Relaxed structures from a DFT study of EtNH2 adsorbed on bare Cu(111)

They can include metastable forms and reference structures, such as a clean host or a free molecule. Learned potentials proposed many of the starting structures, and made any amorphous part.

A slab (C2Cu64H7N), relaxed in r2SCAN+rVV10 with the first 32 atoms held:
74
Lattice="10.07 0 0 -5.035 8.7209 0 0 0 27" pbc="T T F"
Cu 0 1.454 5
Cu 2.518 1.454 5
Cu 5.035 1.454 5
Cu 7.553 1.454 5
Cu -1.259 3.634 5
Cu 1.259 3.634 5
Cu 3.776 3.634 5
Cu 6.294 3.634 5
Cu -2.518 5.814 5
Cu 0 5.814 5
Cu 2.518 5.814 5
Cu 5.035 5.814 5
Cu -3.776 7.994 5
Cu -1.259 7.994 5
Cu 1.259 7.994 5
Cu 3.776 7.994 5
Cu 1.259 0.727 7.056
Cu 3.776 0.727 7.056
Cu 6.294 0.727 7.056
Cu 8.811 0.727 7.056
Cu 0 2.907 7.056
Cu 2.518 2.907 7.056
Cu 5.035 2.907 7.056
Cu 7.553 2.907 7.056
Cu -1.259 5.087 7.056
Cu 1.259 5.087 7.056
Cu 3.776 5.087 7.056
Cu 6.294 5.087 7.056
Cu -2.518 7.267 7.056
Cu 0 7.267 7.056
Cu 2.518 7.267 7.056
Cu 5.035 7.267 7.056
Cu 2.484 0.023 9.09
Cu 4.999 0.023 9.088
Cu 7.534 0.01 9.127
Cu 10.016 0.011 9.129
Cu 1.227 2.201 9.091
Cu 3.74 2.2 9.094
Cu 6.255 2.2 9.085
Cu 8.776 2.201 9.089
Cu -0.036 4.382 9.1
Cu 2.483 4.38 9.093
Cu 4.998 4.38 9.091
Cu 7.517 4.38 9.096
Cu -1.293 6.563 9.096
Cu 1.222 6.562 9.092
Cu 3.738 6.583 9.13
Cu 6.259 6.561 9.092
Cu -0.034 1.504 11.101
Cu 2.475 1.48 11.129
Cu 4.99 1.479 11.126
Cu 7.498 1.506 11.098
Cu -1.304 3.662 11.135
Cu 1.215 3.66 11.137
Cu 3.731 3.655 11.122
Cu 6.25 3.656 11.129
Cu -2.555 5.837 11.127
Cu -0.048 5.839 11.135
Cu 2.455 5.823 11.109
Cu 5.006 5.821 11.106
Cu -3.792 8.019 11.106
Cu -1.301 8.021 11.133
Cu 1.19 8.016 11.107
Cu 3.738 8.012 11.304
H 4.803 5.706 13.413
N 3.674 8.204 13.386
H 8.621 0.491 13.495
H 2.79 7.811 13.7
H -4.352 8.011 13.772
C 4.778 7.704 14.243
C 4.719 6.203 14.389
H 3.779 5.881 14.845
H 5.543 5.846 15.009
H 4.727 8.181 15.228

A slab (C2Cu64H7N), relaxed in r2SCAN+rVV10 with the first 32 atoms held:
74
Lattice="10.07 0 0 -5.035 8.7209 0 0 0 27" pbc="T T F"
Cu 0 1.454 5
Cu 2.518 1.454 5
Cu 5.035 1.454 5
Cu 7.553 1.454 5
Cu -1.259 3.634 5
Cu 1.259 3.634 5
Cu 3.776 3.634 5
Cu 6.294 3.634 5
Cu -2.518 5.814 5
Cu 0 5.814 5
Cu 2.518 5.814 5
Cu 5.035 5.814 5
Cu -3.776 7.994 5
Cu -1.259 7.994 5
Cu 1.259 7.994 5
Cu 3.776 7.994 5
Cu 1.259 0.727 7.056
Cu 3.776 0.727 7.056
Cu 6.294 0.727 7.056
Cu 8.811 0.727 7.056
Cu 0 2.907 7.056
Cu 2.518 2.907 7.056
Cu 5.035 2.907 7.056
Cu 7.553 2.907 7.056
Cu -1.259 5.087 7.056
Cu 1.259 5.087 7.056
Cu 3.776 5.087 7.056
Cu 6.294 5.087 7.056
Cu -2.518 7.267 7.056
Cu 0 7.267 7.056
Cu 2.518 7.267 7.056
Cu 5.035 7.267 7.056
Cu 2.481 0.025 9.088
Cu 5.016 0.012 9.125
Cu 7.498 0.013 9.127
Cu 10.036 0.023 9.09
Cu 1.223 2.202 9.097
Cu 3.737 2.201 9.088
Cu 6.258 2.202 9.092
Cu 8.779 2.202 9.092
Cu -0.035 4.379 9.092
Cu 2.481 4.38 9.091
Cu 4.999 4.38 9.097
Cu 7.517 4.382 9.101
Cu -1.295 6.562 9.092
Cu 1.221 6.582 9.127
Cu 3.741 6.561 9.091
Cu 6.259 6.563 9.097
Cu -0.042 1.481 11.129
Cu 2.472 1.481 11.127
Cu 4.98 1.507 11.102
Cu 7.517 1.504 11.107
Cu -1.303 3.66 11.138
Cu 1.215 3.659 11.131
Cu 3.73 3.659 11.134
Cu 6.248 3.664 11.136
Cu -2.565 5.84 11.136
Cu -0.06 5.821 11.107
Cu 2.487 5.819 11.106
Cu 4.996 5.837 11.128
Cu -3.82 8.023 11.133
Cu -1.331 8.017 11.104
Cu 3.759 8.019 11.104
Cu 1.216 8.02 11.285
N 1.134 8.071 13.357
H 6.02 0.325 13.61
H 0.281 7.58 13.618
H 2.396 6.479 13.819
H 3.175 8.051 13.774
C 2.28 7.525 14.119
C 2.112 7.655 15.621
H 2.002 8.702 15.914
H 1.232 7.108 15.968
H 2.984 7.252 16.138

A slab (C2Cu64H7N), relaxed in r2SCAN+rVV10 with the first 32 atoms held:
74
Lattice="10.07 0 0 -5.035 8.7209 0 0 0 27" pbc="T T F"
Cu 0 1.454 5
Cu 2.518 1.454 5
Cu 5.035 1.454 5
Cu 7.553 1.454 5
Cu -1.259 3.634 5
Cu 1.259 3.634 5
Cu 3.776 3.634 5
Cu 6.294 3.634 5
Cu -2.518 5.814 5
Cu 0 5.814 5
Cu 2.518 5.814 5
Cu 5.035 5.814 5
Cu -3.776 7.994 5
Cu -1.259 7.994 5
Cu 1.259 7.994 5
Cu 3.776 7.994 5
Cu 1.259 0.727 7.056
Cu 3.776 0.727 7.056
Cu 6.294 0.727 7.056
Cu 8.811 0.727 7.056
Cu 0 2.907 7.056
Cu 2.518 2.907 7.056
Cu 5.035 2.907 7.056
Cu 7.553 2.907 7.056
Cu -1.259 5.087 7.056
Cu 1.259 5.087 7.056
Cu 3.776 5.087 7.056
Cu 6.294 5.087 7.056
Cu -2.518 7.267 7.056
Cu 0 7.267 7.056
Cu 2.518 7.267 7.056
Cu 5.035 7.267 7.056
Cu 2.48 0.021 9.09
Cu 5.003 0.02 9.087
Cu 7.516 0.019 9.094
Cu 10.03 0.02 9.088
Cu 1.222 2.2 9.097
Cu 3.74 2.201 9.099
Cu 6.259 2.199 9.092
Cu 8.774 2.201 9.091
Cu -0.035 4.38 9.09
Cu 2.481 4.382 9.097
Cu 4.998 4.381 9.094
Cu 7.516 4.403 9.131
Cu -1.313 6.552 9.126
Cu 1.224 6.563 9.089
Cu 3.739 6.564 9.089
Cu 6.276 6.55 9.13
Cu -0.046 1.478 11.134
Cu 2.471 1.482 11.135
Cu 4.989 1.477 11.131
Cu 7.51 1.474 11.122
Cu -1.286 3.641 11.11
Cu 6.234 3.641 11.105
Cu 1.217 3.657 11.133
Cu 3.724 3.658 11.131
Cu -0.019 5.836 11.105
Cu 2.472 5.841 11.133
Cu 4.963 5.838 11.109
Cu -3.832 8.046 11.103
Cu -1.293 8.045 11.095
Cu 1.215 8.019 11.129
Cu 3.73 8.02 11.127
Cu -2.564 5.832 11.304
H 6.522 3.504 13.425
N -2.486 6.029 13.385
H -2.421 7.039 13.493
H -1.59 5.657 13.692
H 5.549 5.784 13.787
C 6.5 5.503 14.252
C 6.6 4.004 14.4
H 7.554 3.709 14.846
H 5.794 3.627 15.029
H 6.547 5.983 15.236

A slab (C2Cu64H7N), relaxed in r2SCAN+rVV10 with the first 32 atoms held:
74
Lattice="10.07 0 0 -5.035 8.7209 0 0 0 27" pbc="T T F"
Cu 0 1.454 5
Cu 2.518 1.454 5
Cu 5.035 1.454 5
Cu 7.553 1.454 5
Cu -1.259 3.634 5
Cu 1.259 3.634 5
Cu 3.776 3.634 5
Cu 6.294 3.634 5
Cu -2.518 5.814 5
Cu 0 5.814 5
Cu 2.518 5.814 5
Cu 5.035 5.814 5
Cu -3.776 7.994 5
Cu -1.259 7.994 5
Cu 1.259 7.994 5
Cu 3.776 7.994 5
Cu 1.259 0.727 7.056
Cu 3.776 0.727 7.056
Cu 6.294 0.727 7.056
Cu 8.811 0.727 7.056
Cu 0 2.907 7.056
Cu 2.518 2.907 7.056
Cu 5.035 2.907 7.056
Cu 7.553 2.907 7.056
Cu -1.259 5.087 7.056
Cu 1.259 5.087 7.056
Cu 3.776 5.087 7.056
Cu 6.294 5.087 7.056
Cu -2.518 7.267 7.056
Cu 0 7.267 7.056
Cu 2.518 7.267 7.056
Cu 5.035 7.267 7.056
Cu 2.48 0.023 9.101
Cu 4.999 0.024 9.098
Cu 7.516 0.021 9.097
Cu 10.033 0.022 9.098
Cu 1.223 2.201 9.101
Cu 3.738 2.199 9.109
Cu 6.257 2.201 9.096
Cu 8.774 2.203 9.095
Cu -0.038 4.382 9.096
Cu 2.479 4.383 9.095
Cu 5 4.384 9.093
Cu 7.516 4.382 9.096
Cu -1.296 6.559 9.093
Cu 1.221 6.562 9.096
Cu 3.739 6.562 9.099
Cu 6.258 6.561 9.097
Cu -0.054 1.48 11.127
Cu 2.46 1.477 11.141
Cu 5 1.479 11.135
Cu 7.509 1.481 11.129
Cu -1.306 3.661 11.129
Cu 1.209 3.667 11.123
Cu 3.733 3.673 11.114
Cu 6.248 3.663 11.124
Cu -2.563 5.84 11.129
Cu -0.047 5.841 11.13
Cu 2.469 5.844 11.129
Cu 4.989 5.842 11.13
Cu -3.827 8.016 11.125
Cu -1.302 8.011 11.115
Cu 1.214 8.019 11.128
Cu 3.728 8.021 11.131
H 2.727 1.433 13.152
H 5.061 2.306 13.619
H 4.972 0.676 13.87
H 3.12 3.804 13.88
N 4.621 1.577 14.176
C 3.179 1.667 14.16
H 1.629 3.122 14.535
C 2.718 3.049 14.567
H 2.774 0.901 14.826
H 3.064 3.29 15.573

A slab (C2Cu64H7N), relaxed in rev-vdW-DF2 with the first 32 atoms held:
74
Lattice="10.204 0 0 -5.102 8.8369 0 0 0 27.3591" pbc="T T F"
Cu 0 1.473 5.066
Cu 2.551 1.473 5.066
Cu 5.102 1.473 5.066
Cu 7.653 1.473 5.066
Cu -1.276 3.682 5.066
Cu 1.276 3.682 5.066
Cu 3.826 3.682 5.066
Cu 6.378 3.682 5.066
Cu -2.551 5.891 5.066
Cu 0 5.891 5.066
Cu 2.551 5.891 5.066
Cu 5.102 5.891 5.066
Cu -3.826 8.1 5.066
Cu -1.276 8.1 5.066
Cu 1.276 8.1 5.066
Cu 3.826 8.1 5.066
Cu 1.276 0.737 7.15
Cu 3.826 0.737 7.15
Cu 6.378 0.737 7.15
Cu 8.928 0.737 7.15
Cu 0 2.946 7.15
Cu 2.551 2.946 7.15
Cu 5.102 2.946 7.15
Cu 7.653 2.946 7.15
Cu -1.276 5.155 7.15
Cu 1.276 5.155 7.15
Cu 3.826 5.155 7.15
Cu 6.378 5.155 7.15
Cu -2.551 7.364 7.15
Cu 0 7.364 7.15
Cu 2.552 7.364 7.15
Cu 5.102 7.364 7.15
Cu 2.52 0.022 9.207
Cu 5.069 0.022 9.206
Cu 7.638 0.008 9.246
Cu 10.15 0.008 9.25
Cu 1.246 2.228 9.209
Cu 3.793 2.227 9.214
Cu 6.341 2.227 9.203
Cu 8.897 2.228 9.208
Cu -0.033 4.438 9.219
Cu 2.519 4.436 9.21
Cu 5.068 4.436 9.208
Cu 7.62 4.436 9.215
Cu -1.307 6.648 9.215
Cu 1.243 6.646 9.21
Cu 6.346 6.647 9.209
Cu 3.791 6.67 9.25
Cu 7.603 1.523 11.243
Cu 5.078 5.895 11.25
Cu -0.03 1.52 11.25
Cu 2.514 1.496 11.278
Cu 5.062 1.496 11.275
Cu -1.316 3.708 11.284
Cu 1.237 3.705 11.284
Cu 3.787 3.701 11.273
Cu 6.337 3.703 11.277
Cu -2.584 5.912 11.275
Cu -0.044 5.913 11.284
Cu 2.494 5.896 11.256
Cu -3.837 8.123 11.251
Cu -1.314 8.125 11.281
Cu 1.21 8.119 11.251
Cu 3.795 8.113 11.46
H 5.044 5.905 13.64
N 3.68 8.295 13.566
H 8.586 0.461 13.667
H 2.826 7.808 13.864
H -4.467 8.303 13.981
C 4.818 7.911 14.447
C 4.901 6.407 14.615
H 3.985 6 15.072
H 5.755 6.139 15.253
H 4.708 8.397 15.432

A slab (C2Cu64H7N), relaxed in vdW-DF2 with the first 32 atoms held:
74
Lattice="10.6168 0 0 -5.3084 9.1944 0 0 0 28.4661" pbc="T T F"
Cu 0 1.533 5.271
Cu 2.655 1.533 5.271
Cu 5.308 1.533 5.271
Cu 7.963 1.533 5.271
Cu -1.327 3.831 5.271
Cu 1.327 3.831 5.271
Cu 3.981 3.831 5.271
Cu 6.636 3.831 5.271
Cu -2.655 6.13 5.271
Cu 0 6.13 5.271
Cu 2.655 6.13 5.271
Cu 5.308 6.13 5.271
Cu -3.981 8.428 5.271
Cu -1.327 8.428 5.271
Cu 1.327 8.428 5.271
Cu 3.981 8.428 5.271
Cu 1.327 0.766 7.439
Cu 3.981 0.766 7.439
Cu 6.636 0.766 7.439
Cu 9.289 0.766 7.439
Cu 0 3.065 7.439
Cu 2.655 3.065 7.439
Cu 5.308 3.065 7.439
Cu 7.963 3.065 7.439
Cu -1.327 5.363 7.439
Cu 1.327 5.363 7.439
Cu 3.981 5.363 7.439
Cu 6.636 5.363 7.439
Cu -2.655 7.662 7.439
Cu 0 7.662 7.439
Cu 2.655 7.662 7.439
Cu 5.308 7.662 7.439
Cu 2.632 0.016 9.576
Cu 5.284 0.017 9.575
Cu 7.959 0.001 9.625
Cu 10.569 0 9.632
Cu 1.309 2.311 9.576
Cu 3.957 2.31 9.585
Cu 6.607 2.311 9.572
Cu 9.268 2.311 9.577
Cu -0.024 4.611 9.589
Cu 2.633 4.609 9.578
Cu 5.283 4.608 9.574
Cu 7.939 4.61 9.585
Cu -1.35 6.91 9.586
Cu 1.304 6.909 9.579
Cu 3.954 6.938 9.632
Cu 6.614 6.91 9.576
Cu 2.634 1.545 11.742
Cu 5.284 1.546 11.74
Cu -0.01 1.576 11.708
Cu 7.925 1.581 11.7
Cu -1.352 3.849 11.747
Cu 1.305 3.843 11.746
Cu 3.958 3.839 11.736
Cu 6.61 3.842 11.743
Cu -2.671 6.139 11.742
Cu -0.03 6.141 11.748
Cu 2.609 6.119 11.714
Cu 5.305 6.116 11.702
Cu -3.97 8.438 11.712
Cu -1.35 8.443 11.747
Cu 1.27 8.435 11.71
Cu 3.968 8.423 11.951
N 3.846 8.639 14.17
H 9.042 0.455 14.256
H 5.046 6.138 14.322
H 2.956 8.232 14.461
H -4.726 8.488 14.645
C 4.944 8.174 15.091
C 4.91 6.656 15.275
H 3.958 6.332 15.706
H 5.712 6.343 15.947
H 4.849 8.672 16.062
